Relaxed surfaces of TmCuSb2 (P4/nmm)

Miller indices refer to the conventional cell with roughly a = 4.3 Å, c = 9.8 Å. A slab's termination, or an adsorbate's site, needn't be the most stable one. Unless it was free, the lattice is the bulk crystal's, which may come from another functional.

A (001) slab with CH3 added as an adsorbate (1 C, 4 Cu, 3 H, 8 Sb and 4 Tm atoms), relaxed in RPBE with the first 8 atoms held:
20
Lattice="4.3139 4.3139 0 -4.3139 4.3139 0 0 0 22.7687" pbc="T T F"
Sb -1.078 1.078 6.391
Sb -3.235 3.235 6.391
Sb 1.078 3.235 6.391
Sb -1.078 5.392 6.391
Tm 1.078 1.078 8.885
Tm 1.078 5.392 8.885
Sb -1.078 3.235 9.736
Sb 3.235 3.235 9.736
Cu 1.133 3.232 11.36
Cu 3.239 5.338 11.36
Cu -1.075 5.447 11.362
Cu 1.024 7.546 11.362
Sb -3.234 5.391 13.19
Sb 1.085 5.386 13.19
Tm -1.076 3.233 13.28
Tm -1.07 7.541 13.799
C -1.008 7.479 16.127
H -1.259 6.481 16.53
H -0.01 7.73 16.53
H 2.598 3.873 16.596

A (001) slab with CH3 added as an adsorbate (1 C, 4 Cu, 3 H, 8 Sb and 4 Tm atoms), relaxed in RPBE with the first 8 atoms held:
20
Lattice="4.3139 4.3139 0 -4.3139 4.3139 0 0 0 22.7687" pbc="T T F"
Sb 1.078 1.078 6.875
Tm -1.078 3.235 6.932
Tm 3.235 3.235 6.932
Sb 1.078 5.392 6.875
Cu -1.078 1.078 8.892
Cu -3.235 3.235 8.892
Cu 1.078 3.235 8.892
Cu -1.078 5.392 8.892
Sb -1.115 3.236 10.453
Sb -1.045 7.549 10.458
Tm 1.066 1.177 11.484
Tm 1.068 5.294 11.486
Sb -1.095 1.126 13.807
Sb -1.098 5.342 13.803
Sb 0.75 7.546 14.005
Sb 0.912 3.235 14.095
C -3.212 3.22 16.191
H -2.136 3.294 16.374
H -3.749 4.081 16.604
H 0.694 6.591 16.568

A (001) slab (4 Cu, 8 Sb and 4 Tm atoms), relaxed in RPBE with the first 8 atoms held:
16
Lattice="4.3139 4.3139 0 -4.3139 4.3139 0 0 0 22.7687" pbc="T T F"
Sb -1.078 1.078 6.391
Sb -3.235 3.235 6.391
Sb 1.078 3.235 6.391
Sb -1.078 5.392 6.391
Tm 1.078 1.078 8.885
Tm 1.078 5.392 8.885
Sb -1.078 3.235 9.736
Sb 3.235 3.235 9.736
Cu 1.078 3.512 11.338
Cu -0.801 5.392 11.339
Cu 2.959 5.392 11.338
Cu 1.079 7.272 11.339
Sb 1.079 1.078 12.832
Tm -1.078 3.235 13.302
Tm 3.235 3.236 13.301
Sb 1.078 5.393 13.868
